Relaxed crystal structures

Sr2GeO4 (I4/mmm), relaxed in r2SCAN:
{"group": "I4/mmm", "cell": {"a": 3.835, "c": 12.347}, "sites": [["Sr", "4e", 0, 0, 0.3557], ["Ge", "2a", 0, 0, 0], ["O", "4c", 0, 0.5, 0], ["O", "4e", 0, 0, 0.1537]]}
